Relaxed structures from a DFT study of Sc(Me-amd)Cp2 adsorbed on Al/Sc-terminated Al3Sc(111)

They can include metastable forms and reference structures, such as a clean host or a free molecule. Learned potentials proposed many of the starting structures, and made any amorphous part.

A slab (Al84C14H19N2Sc29), relaxed in rev-vdW-DF2 with the first 56 atoms held:
148
Lattice="15.3199 0 0 -7.66 13.2674 0 0 0 27.5" pbc="T T F"
Sc 0 0 6
Al 7.66 0 6
Al 2.736 0.948 6
Al 10.396 0.948 6
Sc 5.471 1.895 6
Al 13.131 1.895 6
Al 0.547 2.843 6
Al 8.207 2.843 6
Al 3.283 3.791 6
Sc 10.943 3.791 6
Al -1.641 4.738 6
Al 6.019 4.738 6
Sc 1.094 5.686 6
Al 8.754 5.686 6
Al -3.83 6.634 6
Al 3.83 6.634 6
Al -1.094 7.581 6
Sc 6.566 7.581 6
Al 1.641 8.529 6
Al 9.301 8.529 6
Sc -3.283 9.477 6
Al 4.377 9.477 6
Al -0.547 10.424 6
Al 7.113 10.424 6
Al -5.471 11.372 6
Sc 2.189 11.372 6
Al -2.736 12.32 6
Al 4.924 12.32 6
Al 6.019 0.316 8.364
Al 13.678 0.316 8.364
Al 1.094 1.264 8.364
Sc 8.754 1.264 8.364
Al 3.83 2.211 8.364
Al 11.49 2.211 8.364
Sc -1.094 3.159 8.364
Al 6.566 3.159 8.364
Al 1.641 4.107 8.364
Al 9.301 4.107 8.364
Sc 4.377 5.054 8.364
Al 12.037 5.054 8.364
Al -0.547 6.002 8.364
Al 7.113 6.002 8.364
Al 2.189 6.95 8.364
Sc 9.848 6.95 8.364
Al -2.736 7.897 8.364
Al 4.924 7.897 8.364
Sc 0 8.845 8.364
Al 7.66 8.845 8.364
Al -4.924 9.793 8.364
Al 2.736 9.793 8.364
Al -2.189 10.74 8.364
Sc 5.471 10.74 8.364
Al 0.547 11.688 8.364
Al 8.207 11.688 8.364
Sc -4.377 12.636 8.364
Al 3.283 12.636 8.364
Sc 12.039 0.633 10.726
Sc 2.182 2.531 10.72
Sc 7.663 4.432 10.714
Sc -2.186 6.323 10.732
Sc 3.284 8.213 10.73
Sc 8.757 10.113 10.73
Sc -1.095 12.001 10.713
Al 1.644 12.977 10.747
Al 4.385 0.647 10.829
Al -0.56 1.607 10.775
Al 7.098 1.586 10.815
Al 9.841 2.506 10.753
Al 4.928 3.462 10.825
Al 12.622 3.474 10.779
Al -0.023 4.405 10.78
Al 2.775 5.369 10.773
Al 10.392 5.407 10.777
Al 5.448 6.305 10.766
Al 0.538 7.294 10.777
Al 8.245 7.269 10.781
Al -4.395 8.193 10.78
Al -1.605 9.153 10.783
Al 6.012 9.19 10.774
Al 1.077 10.08 10.777
Al 3.87 11.049 10.777
Al -3.845 11.084 10.764
Al 6.547 11.984 10.779
Al -5.98 12.944 10.775
Sc 15.314 0.003 13.065
Al 8.31 2.827 13.078
Sc 10.959 3.798 13.057
Al 5.982 4.829 13.125
Sc 1.09 5.698 13.065
Sc 6.568 7.595 13.064
Sc -3.286 9.472 13.065
Sc 2.202 11.37 13.053
Al -2.806 12.26 13.123
Al 0.108 13.255 13.076
Al 2.692 0.895 13.157
Al 10.391 0.954 13.249
Al 3.259 3.869 13.157
Al 13.147 1.919 13.262
Al 0.536 2.854 13.279
Al -1.635 4.729 13.277
Al 8.762 5.694 13.285
Al 3.833 6.634 13.267
Al 11.474 6.641 13.277
Al -1.079 7.607 13.274
Al 1.624 8.542 13.274
Al 9.307 8.511 13.272
Al 4.388 9.499 13.273
Al -0.544 10.427 13.284
Al 7.094 10.433 13.27
Al -5.469 11.384 13.269
Al 4.932 12.306 13.26
Sc 5.493 1.899 13.564
H 7.099 0.161 15.599
H 7.659 2.866 15.599
C 6.38 0.979 15.734
C 6.674 2.402 15.732
C 4.965 0.837 15.845
C 5.432 3.093 15.838
C 4.392 2.131 15.892
H 5.312 4.171 15.924
H -3.232 13.162 15.931
H 3.333 2.35 16.013
H 12.086 1.079 16.082
H 11.276 3.224 16.174
H 2.409 11.488 16.224
H 4.216 12.755 16.855
C 11.675 0.558 16.963
C 10.214 0.858 17.099
C 10.662 3.251 17.096
H 10.082 4.183 17.079
N 9.755 2.124 17.168
H 0.958 11.201 17.205
C 1.897 11.769 17.164
N 1.596 13.186 17.211
Sc 7.843 1.412 17.684
H 12.215 0.941 17.845
H 11.357 3.295 17.954
H 2.534 11.438 18.005
H 4.968 2.204 18.698
C 5.923 1.952 19.154
H 6.936 3.942 19.31
H -1.864 12.996 19.368
C 6.363 0.649 19.5
C 6.961 2.865 19.471
C 7.678 0.753 20.027
C 8.048 2.126 20.008
H 8.999 2.537 20.341
H 0.635 13.196 20.378

A slab (Al84C14H19N2Sc29), relaxed in rev-vdW-DF2 with the first 56 atoms held:
148
Lattice="15.3199 0 0 -7.66 13.2674 0 0 0 27.5" pbc="T T F"
Sc 0 0 6
Al 7.66 0 6
Al 2.736 0.948 6
Al 10.396 0.948 6
Sc 5.471 1.895 6
Al 13.131 1.895 6
Al 0.547 2.843 6
Al 8.207 2.843 6
Al 3.283 3.791 6
Sc 10.943 3.791 6
Al -1.641 4.738 6
Al 6.019 4.738 6
Sc 1.094 5.686 6
Al 8.754 5.686 6
Al -3.83 6.634 6
Al 3.83 6.634 6
Al -1.094 7.581 6
Sc 6.566 7.581 6
Al 1.641 8.529 6
Al 9.301 8.529 6
Sc -3.283 9.477 6
Al 4.377 9.477 6
Al -0.547 10.424 6
Al 7.113 10.424 6
Al -5.471 11.372 6
Sc 2.189 11.372 6
Al -2.736 12.32 6
Al 4.924 12.32 6
Al 6.019 0.316 8.364
Al 13.678 0.316 8.364
Al 1.094 1.264 8.364
Sc 8.754 1.264 8.364
Al 3.83 2.211 8.364
Al 11.49 2.211 8.364
Sc -1.094 3.159 8.364
Al 6.566 3.159 8.364
Al 1.641 4.107 8.364
Al 9.301 4.107 8.364
Sc 4.377 5.054 8.364
Al 12.037 5.054 8.364
Al -0.547 6.002 8.364
Al 7.113 6.002 8.364
Al 2.189 6.95 8.364
Sc 9.848 6.95 8.364
Al -2.736 7.897 8.364
Al 4.924 7.897 8.364
Sc 0 8.845 8.364
Al 7.66 8.845 8.364
Al -4.924 9.793 8.364
Al 2.736 9.793 8.364
Al -2.189 10.74 8.364
Sc 5.471 10.74 8.364
Al 0.547 11.688 8.364
Al 8.207 11.688 8.364
Sc -4.377 12.636 8.364
Al 3.283 12.636 8.364
Sc 12.039 0.637 10.729
Sc 2.19 2.524 10.713
Sc 7.66 4.424 10.732
Sc -2.198 6.322 10.713
Sc 3.289 8.226 10.709
Sc 8.756 10.113 10.73
Sc -1.091 12.002 10.73
Al 4.361 0.602 10.78
Al -0.562 1.605 10.76
Al 7.15 1.572 10.778
Al 9.828 2.507 10.78
Al 4.928 3.501 10.753
Al 12.623 3.467 10.774
Al 0.008 4.439 10.825
Al 2.722 5.38 10.817
Al 10.38 5.397 10.774
Al 5.459 6.295 10.763
Al 0.553 7.253 10.831
Al 8.243 7.264 10.78
Al -4.402 8.195 10.779
Al -1.599 9.156 10.777
Al 6.016 9.198 10.776
Al 1.072 10.088 10.771
Al -3.838 11.083 10.777
Al 3.867 11.061 10.779
Al 6.547 11.984 10.779
Al -5.981 12.942 10.781
Al 1.635 12.98 10.775
Sc 5.484 1.892 13.061
Al 0.478 2.779 13.106
Al 3.393 3.775 13.082
Sc 10.936 3.792 13.063
Al -1.689 4.689 13.145
Al 3.922 6.632 13.099
Sc 6.58 7.588 13.063
Al 1.617 8.601 13.143
Sc -3.286 9.485 13.065
Sc 2.193 11.382 13.063
Sc 7.659 13.262 13.063
Al -1.114 7.649 13.166
Al 7.675 0.02 13.268
Al 2.738 0.942 13.283
Al 10.377 0.954 13.266
Al 13.134 1.91 13.271
Al 8.216 2.828 13.271
Al 6.019 4.745 13.275
Al 8.771 5.707 13.275
Al 11.481 6.643 13.276
Al 9.31 8.517 13.272
Al 4.387 9.492 13.277
Al -0.541 10.416 13.268
Al 7.097 10.432 13.27
Al -5.455 11.394 13.269
Al -2.752 12.329 13.271
Al 4.931 12.304 13.27
Sc 1.109 5.679 13.568
H 1.716 3.319 15.7
C 1.494 4.384 15.734
H 3.532 5.328 15.671
C 2.453 5.444 15.711
C 0.195 4.968 15.887
C 1.747 6.683 15.852
H 2.2 7.671 15.913
H -0.744 4.423 15.961
C 0.353 6.386 15.95
H -0.446 7.111 16.084
H 5.249 3.463 17.016
H 5.214 6.222 17.182
H 2.816 1.745 17.262
Sc 1.495 5.385 18.048
C 5.025 3.463 18.099
C 2.426 2.099 18.236
C 4.755 6.362 18.181
H 1.366 1.815 18.288
C 3.718 4.165 18.338
H 4.433 7.41 18.25
H 4.994 2.419 18.431
N 2.54 3.533 18.405
N 3.615 5.5 18.407
H -1.616 5.892 18.378
H 5.853 3.977 18.602
H -0.043 8.064 18.703
H 5.549 6.213 18.934
H 2.953 1.541 19.03
C -0.729 5.951 19.005
C 0.1 7.093 19.174
C -0.198 4.904 19.798
H -0.595 3.894 19.874
C 1.136 6.75 20.081
H 1.943 7.401 20.408
C 0.956 5.397 20.461
H 1.609 4.825 21.115

A slab (Al84C14H19N2Sc29), relaxed in rev-vdW-DF2 with the first 56 atoms held:
148
Lattice="15.3199 0 0 -7.66 13.2674 0 0 0 27.5" pbc="T T F"
Sc 0 0 6
Al 7.66 0 6
Al 2.736 0.948 6
Al 10.396 0.948 6
Sc 5.471 1.895 6
Al 13.131 1.895 6
Al 0.547 2.843 6
Al 8.207 2.843 6
Al 3.283 3.791 6
Sc 10.943 3.791 6
Al -1.641 4.738 6
Al 6.019 4.738 6
Sc 1.094 5.686 6
Al 8.754 5.686 6
Al -3.83 6.634 6
Al 3.83 6.634 6
Al -1.094 7.581 6
Sc 6.566 7.581 6
Al 1.641 8.529 6
Al 9.301 8.529 6
Sc -3.283 9.477 6
Al 4.377 9.477 6
Al -0.547 10.424 6
Al 7.113 10.424 6
Al -5.471 11.372 6
Sc 2.189 11.372 6
Al -2.736 12.32 6
Al 4.924 12.32 6
Al 6.019 0.316 8.364
Al 13.678 0.316 8.364
Al 1.094 1.264 8.364
Sc 8.754 1.264 8.364
Al 3.83 2.211 8.364
Al 11.49 2.211 8.364
Sc -1.094 3.159 8.364
Al 6.566 3.159 8.364
Al 1.641 4.107 8.364
Al 9.301 4.107 8.364
Sc 4.377 5.054 8.364
Al 12.037 5.054 8.364
Al -0.547 6.002 8.364
Al 7.113 6.002 8.364
Al 2.189 6.95 8.364
Sc 9.848 6.95 8.364
Al -2.736 7.897 8.364
Al 4.924 7.897 8.364
Sc 0 8.845 8.364
Al 7.66 8.845 8.364
Al -4.924 9.793 8.364
Al 2.736 9.793 8.364
Al -2.189 10.74 8.364
Sc 5.471 10.74 8.364
Al 0.547 11.688 8.364
Al 8.207 11.688 8.364
Sc -4.377 12.636 8.364
Al 3.283 12.636 8.364
Sc 12.04 0.623 10.71
Sc 2.187 2.528 10.732
Sc 7.65 4.425 10.713
Sc -2.185 6.323 10.71
Sc 3.284 8.217 10.729
Sc 8.758 10.107 10.732
Sc -1.09 12.011 10.731
Al 4.359 0.614 10.781
Al -0.551 1.609 10.763
Al 7.153 1.573 10.777
Al 9.86 2.54 10.839
Al 4.91 3.502 10.777
Al 12.569 3.474 10.824
Al -0.007 4.399 10.753
Al 2.774 5.367 10.779
Al 10.399 5.352 10.822
Al 5.446 6.3 10.778
Al 0.543 7.303 10.774
Al 8.243 7.264 10.768
Al -4.399 8.206 10.752
Al -1.601 9.166 10.777
Al 6.01 9.19 10.775
Al 1.077 10.091 10.78
Al 3.865 11.048 10.781
Al -3.836 11.09 10.774
Al 6.552 11.975 10.778
Al -5.982 12.945 10.778
Al 1.631 12.987 10.774
Sc 5.471 1.899 13.067
Al 13.215 1.872 13.123
Al -1.536 4.72 13.078
Sc 1.11 5.695 13.058
Al 8.72 5.765 13.133
Al -3.866 6.737 13.079
Sc 6.559 7.594 13.062
Sc -3.278 9.494 13.053
Sc 2.188 11.372 13.067
Sc -7.647 13.264 13.062
Al 10.351 0.906 13.16
Al 8.172 2.793 13.16
Al 7.67 0.017 13.273
Al 2.748 0.934 13.268
Al 0.543 2.85 13.271
Al 3.298 3.812 13.278
Al 6.008 4.751 13.273
Al 3.836 6.622 13.275
Al -1.091 7.593 13.261
Al 1.63 8.538 13.261
Al 9.308 8.525 13.273
Al 4.39 9.499 13.271
Al -0.542 10.411 13.27
Al 7.097 10.434 13.269
Al -5.457 11.392 13.271
Al -2.75 12.328 13.275
Al 4.931 12.31 13.272
Sc 10.965 3.817 13.578
H -2 4.183 15.617
H 11.399 6.161 15.597
C 12.241 4.045 15.741
C 11.23 5.086 15.738
H 12.04 1.821 15.938
C 11.563 2.794 15.851
C 10.171 3.048 15.915
C 9.957 4.447 15.853
H 8.999 4.954 15.941
H 9.396 2.295 16.041
H 1.029 6.238 16.053
H 0.359 8.431 16.072
H -2.942 9.475 16.474
H 0.691 4.691 16.869
C 0.6 5.781 16.968
C -0.207 8.546 17.012
H -0.691 9.527 17.003
N -0.794 6.133 17.14
C -1.188 7.423 17.158
N -2.506 7.593 17.359
C -3.118 8.907 17.406
H -4.204 8.79 17.516
Sc -2.72 5.522 17.725
H 1.229 6.102 17.819
H 0.525 8.51 17.835
H -2.754 9.518 18.251
H 10.25 3.727 18.809
H 12.703 2.621 18.922
C 11.141 4.195 19.222
C 12.435 3.614 19.276
C 11.222 5.501 19.77
C -2.002 4.563 19.855
H 10.402 6.21 19.86
H -0.937 4.425 20.029
C -2.752 5.731 20.16
H -2.361 6.646 20.599

A slab (Al84C14H19N2Sc29), relaxed in rev-vdW-DF2 with the first 56 atoms held:
148
Lattice="15.3199 0 0 -7.66 13.2674 0 0 0 27.5" pbc="T T F"
Sc 0 0 6
Al 7.66 0 6
Al 2.736 0.948 6
Al 10.396 0.948 6
Sc 5.471 1.895 6
Al 13.131 1.895 6
Al 0.547 2.843 6
Al 8.207 2.843 6
Al 3.283 3.791 6
Sc 10.943 3.791 6
Al -1.641 4.738 6
Al 6.019 4.738 6
Sc 1.094 5.686 6
Al 8.754 5.686 6
Al -3.83 6.634 6
Al 3.83 6.634 6
Al -1.094 7.581 6
Sc 6.566 7.581 6
Al 1.641 8.529 6
Al 9.301 8.529 6
Sc -3.283 9.477 6
Al 4.377 9.477 6
Al -0.547 10.424 6
Al 7.113 10.424 6
Al -5.471 11.372 6
Sc 2.189 11.372 6
Al -2.736 12.32 6
Al 4.924 12.32 6
Al 6.019 0.316 8.364
Al 13.678 0.316 8.364
Al 1.094 1.264 8.364
Sc 8.754 1.264 8.364
Al 3.83 2.211 8.364
Al 11.49 2.211 8.364
Sc -1.094 3.159 8.364
Al 6.566 3.159 8.364
Al 1.641 4.107 8.364
Al 9.301 4.107 8.364
Sc 4.377 5.054 8.364
Al 12.037 5.054 8.364
Al -0.547 6.002 8.364
Al 7.113 6.002 8.364
Al 2.189 6.95 8.364
Sc 9.848 6.95 8.364
Al -2.736 7.897 8.364
Al 4.924 7.897 8.364
Sc 0 8.845 8.364
Al 7.66 8.845 8.364
Al -4.924 9.793 8.364
Al 2.736 9.793 8.364
Al -2.189 10.74 8.364
Sc 5.471 10.74 8.364
Al 0.547 11.688 8.364
Al 8.207 11.688 8.364
Sc -4.377 12.636 8.364
Al 3.283 12.636 8.364
Sc 12.039 0.625 10.708
Sc 2.188 2.529 10.732
Sc 7.651 4.425 10.713
Sc -2.183 6.327 10.714
Sc 3.284 8.217 10.73
Sc 8.756 10.109 10.729
Sc -1.09 12.011 10.73
Al 4.358 0.613 10.781
Al -0.548 1.608 10.758
Al 7.155 1.574 10.779
Al 9.858 2.542 10.836
Al 4.91 3.501 10.775
Al 12.569 3.478 10.816
Al -0.008 4.4 10.757
Al 2.772 5.368 10.78
Al 10.399 5.356 10.821
Al 5.446 6.3 10.778
Al 0.543 7.304 10.778
Al 8.247 7.264 10.771
Al -4.399 8.203 10.759
Al -1.602 9.166 10.781
Al 6.01 9.19 10.775
Al 1.077 10.09 10.78
Al 3.865 11.047 10.78
Al -3.836 11.088 10.774
Al 6.55 11.976 10.777
Al -5.981 12.946 10.778
Al 1.63 12.986 10.77
Al 10.345 0.901 13.147
Sc 5.468 1.899 13.066
Al 13.222 1.876 13.101
Al -1.534 4.722 13.081
Sc 1.109 5.694 13.06
Al 8.725 5.763 13.142
Al -3.867 6.732 13.099
Sc 6.56 7.593 13.062
Sc -3.279 9.492 13.061
Sc 2.189 11.371 13.065
Sc -7.648 13.265 13.062
Al 8.171 2.799 13.167
Al 7.669 0.019 13.271
Al 2.747 0.934 13.269
Al 0.547 2.848 13.275
Al 3.299 3.812 13.277
Al 6.009 4.748 13.275
Al 3.838 6.621 13.273
Al -1.084 7.597 13.284
Al 1.626 8.539 13.273
Al 9.303 8.527 13.268
Al 4.392 9.5 13.269
Al -0.539 10.411 13.271
Al 7.095 10.436 13.269
Al -5.457 11.395 13.267
Al -2.752 12.33 13.267
Al 4.926 12.314 13.276
Sc 10.961 3.808 13.568
H 13.295 3.119 15.695
C 12.271 3.479 15.73
C 11.863 4.849 15.712
H -2.798 5.713 15.656
C 11.1 2.67 15.883
C 10.438 4.887 15.86
H 9.826 5.785 15.912
H 11.081 1.585 15.965
C 9.969 3.541 15.951
H 8.935 3.234 16.088
H 0.246 4.805 17.024
H -0.584 2.074 17.247
H -1.539 7.081 17.228
Sc 11.416 4.017 18.047
C 0.042 4.798 18.111
C -1.087 2.103 18.235
C -2.026 6.871 18.201
H -2.95 7.464 18.242
H 13.606 1.203 18.311
C -1.416 4.515 18.338
N 13.404 3.274 18.419
H 8.318 4.597 18.386
N -2.351 5.473 18.383
H 0.33 5.779 18.506
H 0.679 4.026 18.559
H 9.06 2.016 18.682
H -0.302 2.019 19.008
C 9.133 4.233 19.008
H -1.359 7.252 18.994
C 9.525 2.875 19.162
C 9.988 5.028 19.81
H 9.957 6.112 19.897
C 10.616 2.837 20.069
H 11.155 1.947 20.387
C 10.906 4.166 20.463
H 11.715 4.475 21.12
